Relaxed crystal structures

CuCr2Se3Cl (Ima2), relaxed in r2SCAN:
{"group": "Ima2", "cell": {"a": 7.377, "b": 10.365, "c": 7.394}, "sites": [["Cu", "4b", 0.25, 0.1376, 0.99], ["Cr", "4a", 0, 0, 0.5219], ["Cr", "4b", 0.25, 0.7492, 0.2699], ["Se", "8c", 0.9826, 0.257, 0.0193], ["Se", "4b", 0.25, 0.9905, 0.7492], ["Cl", "4b", 0.25, 0.9941, 0.2844]]}

CrSeCl (I41md), relaxed in r2SCAN:
{"group": "I4_1md", "cell": {"a": 7.242, "c": 10.003}, "sites": [["Cr", "8b", 0, 0.2449, 0.627], ["Se", "8b", 0, 0.2627, 0.8736], ["Cl", "8b", 0, 0.2318, 0.3768]]}

Cr5Se7Cl (R3m), relaxed in r2SCAN:
{"group": "R3m", "cell": {"a": 7.241, "c": 18.06}, "sites": [["Cr", "3a", 0, 0, 0], ["Cr", "9b", 0.4985, 0.5015, 0.9988], ["Cr", "3a", 0, 0, 0.4997], ["Se", "9b", 0.4966, 0.5034, 0.2534], ["Se", "9b", 0.5034, 0.4966, 0.746], ["Se", "3a", 0, 0, 0.2573], ["Cl", "3a", 0, 0, 0.7408]]}

Cr5Se5S2Cl (Cm), relaxed in r2SCAN:
{"group": "Cm", "cell": {"a": 12.363, "b": 7.181, "c": 8.327, "beta": 135.2}, "sites": [["Cr", "2a", 0.99, 0, 0.983], ["Cr", "2a", 0.0246, 0.5, 0.032], ["Cr", "4b", 0.256, 0.2616, 0.0185], ["Cr", "2a", 0.2563, 0, 0.5059], ["S", "2a", 0.2582, 0, 0.207], ["S", "2a", 0.2836, 0.5, 0.2368], ["Se", "4b", 0.542, 0.257, 0.2548], ["Se", "2a", 0.2341, 0, 0.7856], ["Cl", "2a", 0.2232, 0.5, 0.7782], ["Se", "4b", 0.4658, 0.2444, 0.7523]]}

Cr7Se9Cl3 (Cm), relaxed in r2SCAN:
{"group": "Cm", "cell": {"a": 12.309, "b": 10.819, "c": 6.25, "beta": 99.51}, "sites": [["Cr", "2a", 0, 0, 0], ["Cr", "2a", 0.2482, 0, 0.7624], ["Cr", "4b", 0.2487, 0.1622, 0.2544], ["Cr", "4b", 0.2444, 0.3326, 0.7426], ["Cr", "2a", 0.246, 0.5, 0.2423], ["Se", "2a", 0.1243, 0, 0.3618], ["Se", "4b", 0.1244, 0.164, 0.8851], ["Cl", "4b", 0.1337, 0.3378, 0.3776], ["Cl", "2a", 0.1303, 0.5, 0.8821], ["Se", "2a", 0.3617, 0, 0.1287], ["Se", "4b", 0.3591, 0.1679, 0.6253], ["Se", "4b", 0.361, 0.34, 0.1081], ["Se", "2a", 0.3593, 0.5, 0.6207]]}

Cr7Se9Cl3 (P1), relaxed in r2SCAN:
{"group": "P1", "cell": {"a": 7.235, "b": 9.544, "c": 6.419, "alpha": 71.29, "beta": 89.78, "gamma": 100.59}, "sites": [["Cr", "1a", 0, 0, 0], ["Cr", "1a", 0.415, 0.6637, 0.4876], ["Cr", "1a", 0.2538, 0.0026, 0.4926], ["Cr", "1a", 0.0878, 0.3392, 0.5016], ["Cr", "1a", 0.9211, 0.6668, 0.5078], ["Cr", "1a", 0.7543, 0.0048, 0.4957], ["Cr", "1a", 0.5782, 0.3309, 0.5057], ["Se", "1a", 0.2007, 0.8284, 0.2656], ["Se", "1a", 0.041, 0.1554, 0.258], ["Se", "1a", 0.7225, 0.836, 0.2593], ["Cl", "1a", 0.8683, 0.4923, 0.2906], ["Se", "1a", 0.5447, 0.1696, 0.272], ["Se", "1a", 0.3776, 0.4944, 0.2683], ["Se", "1a", 0.8047, 0.1663, 0.7432], ["Se", "1a", 0.9635, 0.841, 0.736], ["Se", "1a", 0.2845, 0.1688, 0.732], ["Se", "1a", 0.1339, 0.5066, 0.7293], ["Cl", "1a", 0.4626, 0.8382, 0.7121], ["Cl", "1a", 0.6254, 0.5134, 0.7196]]}

Cr7Se9Cl3 (P1), relaxed in r2SCAN:
{"group": "P1", "cell": {"a": 8.183, "b": 8.202, "c": 6.284, "alpha": 97.37, "beta": 97.46, "gamma": 83.14}, "sites": [["Cr", "1a", 0, 0, 0], ["Cr", "1a", 0.252, 0.2468, 0.76], ["Cr", "1a", 0.0879, 0.4144, 0.2493], ["Cr", "1a", 0.4157, 0.092, 0.2574], ["Cr", "1a", 0.9039, 0.5828, 0.749], ["Cr", "1a", 0.5809, 0.913, 0.7463], ["Cr", "1a", 0.7465, 0.7501, 0.2412], ["Se", "1a", 0.1279, 0.1306, 0.3631], ["Se", "1a", 0.9672, 0.2918, 0.8893], ["Se", "1a", 0.2901, 0.97, 0.8847], ["Cl", "1a", 0.8027, 0.4749, 0.3806], ["Cl", "1a", 0.4733, 0.8043, 0.3757], ["Se", "1a", 0.63, 0.6309, 0.8778], ["Se", "1a", 0.3638, 0.3661, 0.1259], ["Cl", "1a", 0.1864, 0.5233, 0.6203], ["Se", "1a", 0.53, 0.1985, 0.6276], ["Se", "1a", 0.0237, 0.7044, 0.1114], ["Se", "1a", 0.7043, 0.025, 0.1114], ["Se", "1a", 0.8658, 0.8657, 0.6339]]}

Cr7Se9Br3 (Cm), relaxed in r2SCAN:
{"group": "Cm", "cell": {"a": 12.355, "b": 10.952, "c": 6.322, "beta": 99.66}, "sites": [["Cr", "2a", 0, 0, 0], ["Cr", "2a", 0.2484, 0, 0.76], ["Cr", "4b", 0.2498, 0.1602, 0.2517], ["Cr", "4b", 0.2454, 0.3304, 0.7468], ["Cr", "2a", 0.2481, 0.5, 0.2454], ["Se", "2a", 0.1263, 0, 0.3582], ["Se", "4b", 0.1261, 0.1609, 0.8847], ["Br", "4b", 0.1229, 0.334, 0.3741], ["Br", "2a", 0.1195, 0.5, 0.8788], ["Se", "2a", 0.3615, 0, 0.1247], ["Se", "4b", 0.3577, 0.1677, 0.6232], ["Se", "4b", 0.3611, 0.3409, 0.1096], ["Se", "2a", 0.3567, 0.5, 0.6251]]}

Cr7Se9Cl3 (P1), relaxed in r2SCAN:
{"group": "P1", "cell": {"a": 6.246, "b": 10.776, "c": 6.435, "alpha": 73.96, "beta": 99.44, "gamma": 89.97}, "sites": [["Cr", "1a", 0, 0, 0], ["Cr", "1a", 0.7529, 0.9192, 0.484], ["Cr", "1a", 0.2454, 0.0875, 0.4891], ["Cr", "1a", 0.7458, 0.258, 0.4936], ["Cr", "1a", 0.2538, 0.4216, 0.5068], ["Cr", "1a", 0.7534, 0.5842, 0.5036], ["Cr", "1a", 0.2527, 0.7508, 0.4983], ["Se", "1a", 0.3629, 0.9603, 0.2498], ["Se", "1a", 0.8839, 0.1253, 0.2428], ["Cl", "1a", 0.3799, 0.2953, 0.2717], ["Cl", "1a", 0.8817, 0.4572, 0.2716], ["Cl", "1a", 0.3768, 0.6186, 0.2756], ["Se", "1a", 0.8834, 0.7968, 0.2441], ["Se", "1a", 0.1186, 0.8882, 0.7184], ["Se", "1a", 0.6353, 0.0509, 0.7199], ["Se", "1a", 0.1127, 0.2134, 0.7218], ["Se", "1a", 0.6213, 0.3827, 0.7263], ["Se", "1a", 0.1204, 0.548, 0.7279], ["Se", "1a", 0.6265, 0.7158, 0.7199]]}

Cr7Se9Br3 (P1), relaxed in r2SCAN:
{"group": "P1", "cell": {"a": 6.341, "b": 10.997, "c": 6.461, "alpha": 73.19, "beta": 100.11, "gamma": 90.11}, "sites": [["Cr", "1a", 0, 0, 0], ["Cr", "1a", 0.7537, 0.9226, 0.4852], ["Cr", "1a", 0.2458, 0.0803, 0.4977], ["Cr", "1a", 0.7533, 0.2559, 0.495], ["Cr", "1a", 0.2524, 0.4161, 0.5078], ["Cr", "1a", 0.7617, 0.5735, 0.4972], ["Cr", "1a", 0.24, 0.7494, 0.5017], ["Se", "1a", 0.362, 0.9544, 0.2632], ["Se", "1a", 0.8851, 0.1164, 0.25], ["Br", "1a", 0.3733, 0.2902, 0.2527], ["Se", "1a", 0.8835, 0.4551, 0.2688], ["Br", "1a", 0.372, 0.6244, 0.2579], ["Se", "1a", 0.8831, 0.7984, 0.2559], ["Se", "1a", 0.1165, 0.8833, 0.7272], ["Se", "1a", 0.64, 0.0459, 0.7239], ["Se", "1a", 0.1175, 0.2055, 0.7253], ["Se", "1a", 0.629, 0.3771, 0.7234], ["Se", "1a", 0.123, 0.543, 0.7243], ["Br", "1a", 0.6268, 0.7096, 0.7309]]}

Cr4Se4Cl3F (R3m), relaxed in r2SCAN:
{"group": "R3m", "cell": {"a": 6.991, "c": 18.029}, "sites": [["Cr", "9b", 0.495, 0.505, 0], ["Cr", "3a", 0, 0, 0.4972], ["Se", "9b", 0.5039, 0.4961, 0.7484], ["Se", "3a", 0, 0, 0.7393], ["Cl", "9b", 0.4938, 0.5062, 0.2495], ["F", "3a", 0, 0, 0.2822]]}

CrSeCl (P3m1), relaxed in r2SCAN:
{"group": "P3m1", "cell": {"a": 3.54, "c": 6.294}, "sites": [["Cr", "1a", 0, 0, 0], ["Se", "1b", "1/3", "2/3", 0.2188], ["Cl", "1c", "2/3", "1/3", 0.7718]]}

CrSeCl (R3m), relaxed in r2SCAN:
{"group": "R3m", "cell": {"a": 7.144, "c": 17.904}, "sites": [["Cr", "9b", 0.5002, 0.4998, 0], ["Cr", "3a", 0, 0, 0.4952], ["Se", "9b", 0.507, 0.493, 0.7457], ["Se", "3a", 0, 0, 0.7428], ["Cl", "9b", 0.4899, 0.5101, 0.2496], ["Cl", "3a", 0, 0, 0.2545]]}
